Relaxed structures: Fr4ZnP2

In Fr4ZnP2, every P atom was replaced by As or Sb. Each began in the structure of Fr4ZnP2, and the atoms and the lattice relaxed within its symmetry.

Fr4ZnP2 (R-3m), relaxed in rVV10 (our DFT code):
{"group": "R-3m", "cell": {"a": 6.241, "c": 27.708}, "sites": [["Fr", "6c", 0, 0, 0.2092], ["Fr", "6c", 0, 0, 0.3762], ["P", "6c", 0, 0, 0.0807], ["Zn", "3a", 0, 0, 0]]}

Fr4ZnP2 (R-3m), relaxed in r2SCAN+D3(BJ) (our DFT code):
{"group": "R-3m", "cell": {"a": 6.242, "c": 27.557}, "sites": [["Fr", "6c", 0, 0, 0.2094], ["Fr", "6c", 0, 0, 0.3753], ["P", "6c", 0, 0, 0.0797], ["Zn", "3a", 0, 0, 0]]}

Fr4ZnP2 (R-3m), relaxed in HISS+SOC (our DFT code):
{"group": "R-3m", "cell": {"a": 6.256, "c": 27.7}, "sites": [["Fr", "6c", 0, 0, 0.2086], ["Fr", "6c", 0, 0, 0.3777], ["P", "6c", 0, 0, 0.0796], ["Zn", "3a", 0, 0, 0]]}

Fr4ZnAs2 (R-3m), relaxed in rVV10 (our DFT code):
{"group": "R-3m", "cell": {"a": 6.341, "c": 28.624}, "sites": [["As", "6c", 0, 0, 0.0818], ["Fr", "6c", 0, 0, 0.2091], ["Fr", "6c", 0, 0, 0.3749], ["Zn", "3a", 0, 0, 0]]}

Fr4ZnAs2 (R-3m), relaxed in r2SCAN+D3(BJ) (our DFT code):
{"group": "R-3m", "cell": {"a": 6.332, "c": 28.37}, "sites": [["As", "6c", 0, 0, 0.0807], ["Fr", "6c", 0, 0, 0.2091], ["Fr", "6c", 0, 0, 0.374], ["Zn", "3a", 0, 0, 0]]}

Fr4ZnAs2 (R-3m), relaxed in HISS+SOC (our DFT code):
{"group": "R-3m", "cell": {"a": 6.364, "c": 28.523}, "sites": [["As", "6c", 0, 0, 0.0806], ["Fr", "6c", 0, 0, 0.2087], ["Fr", "6c", 0, 0, 0.3768], ["Zn", "3a", 0, 0, 0]]}

Fr4ZnSb2 (R-3m), relaxed in HSE06 (our DFT code):
{"group": "R-3m", "cell": {"a": 6.656, "c": 30.768}, "sites": [["Fr", "6c", 0, 0, 0.2087], ["Fr", "6c", 0, 0, 0.3745], ["Sb", "6c", 0, 0, 0.0813], ["Zn", "3a", 0, 0, 0]]}

Fr4ZnSb2 (R-3m), relaxed in PBEsol (VASP):
{"group": "R-3m", "cell": {"a": 6.477, "c": 30.276}, "sites": [["Fr", "6c", 0, 0, 0.2084], ["Fr", "6c", 0, 0, 0.3719], ["Sb", "6c", 0, 0, 0.082], ["Zn", "3a", 0, 0, 0]]}

Fr4ZnSb2 (R-3m), relaxed in r2SCAN (our DFT code):
{"group": "R-3m", "cell": {"a": 6.627, "c": 30.737}, "sites": [["Fr", "6c", 0, 0, 0.2083], ["Fr", "6c", 0, 0, 0.3708], ["Sb", "6c", 0, 0, 0.0808], ["Zn", "3a", 0, 0, 0]]}

Fr4ZnSb2 (R-3m), relaxed in rVV10 (our DFT code):
{"group": "R-3m", "cell": {"a": 6.545, "c": 30.714}, "sites": [["Fr", "6c", 0, 0, 0.2082], ["Fr", "6c", 0, 0, 0.3712], ["Sb", "6c", 0, 0, 0.0823], ["Zn", "3a", 0, 0, 0]]}

Fr4ZnSb2 (R-3m), relaxed in r2SCAN+D3(BJ) (our DFT code):
{"group": "R-3m", "cell": {"a": 6.569, "c": 30.499}, "sites": [["Fr", "6c", 0, 0, 0.2085], ["Fr", "6c", 0, 0, 0.3703], ["Sb", "6c", 0, 0, 0.0812], ["Zn", "3a", 0, 0, 0]]}

Fr4ZnSb2 (R-3m), relaxed in HISS+SOC (our DFT code):
{"group": "R-3m", "cell": {"a": 6.614, "c": 30.615}, "sites": [["Fr", "6c", 0, 0, 0.2085], ["Fr", "6c", 0, 0, 0.3744], ["Sb", "6c", 0, 0, 0.0812], ["Zn", "3a", 0, 0, 0]]}

Fr4ZnAs2 (R-3m), held on the lattice of Fr4ZnP2, relaxed in HSE06 (our DFT code):
{"group": "R-3m", "cell": {"a": 6.304, "c": 27.927}, "sites": [["As", "6c", 0, 0, 0.0822], ["Fr", "6c", 0, 0, 0.2096], ["Fr", "6c", 0, 0, 0.3765], ["Zn", "3a", 0, 0, 0]]}

Fr4ZnAs2 (R-3m), held on the lattice of Fr4ZnP2, relaxed in PBEsol (VASP):
{"group": "R-3m", "cell": {"a": 6.148, "c": 27.361}, "sites": [["As", "6c", 0, 0, 0.0833], ["Fr", "6c", 0, 0, 0.2104], ["Fr", "6c", 0, 0, 0.3756], ["Zn", "3a", 0, 0, 0]]}

Fr4ZnAs2 (R-3m), held on the lattice of Fr4ZnP2, relaxed in r2SCAN (our DFT code):
{"group": "R-3m", "cell": {"a": 6.293, "c": 27.79}, "sites": [["As", "6c", 0, 0, 0.0819], ["Fr", "6c", 0, 0, 0.2103], ["Fr", "6c", 0, 0, 0.3748], ["Zn", "3a", 0, 0, 0]]}

Fr4ZnAs2 (R-3m), held on the lattice of Fr4ZnP2, relaxed in rVV10 (our DFT code):
{"group": "R-3m", "cell": {"a": 6.244, "c": 27.681}, "sites": [["As", "6c", 0, 0, 0.0837], ["Fr", "6c", 0, 0, 0.2107], ["Fr", "6c", 0, 0, 0.3751], ["Zn", "3a", 0, 0, 0]]}

Fr4ZnAs2 (R-3m), held on the lattice of Fr4ZnP2, relaxed in r2SCAN+D3(BJ) (our DFT code):
{"group": "R-3m", "cell": {"a": 6.243, "c": 27.518}, "sites": [["As", "6c", 0, 0, 0.0825], ["Fr", "6c", 0, 0, 0.2105], ["Fr", "6c", 0, 0, 0.3745], ["Zn", "3a", 0, 0, 0]]}

Fr4ZnAs2 (R-3m), held on the lattice of Fr4ZnP2, relaxed in HISS+SOC (our DFT code):
{"group": "R-3m", "cell": {"a": 6.258, "c": 27.692}, "sites": [["As", "6c", 0, 0, 0.0822], ["Fr", "6c", 0, 0, 0.2097], ["Fr", "6c", 0, 0, 0.3765], ["Zn", "3a", 0, 0, 0]]}
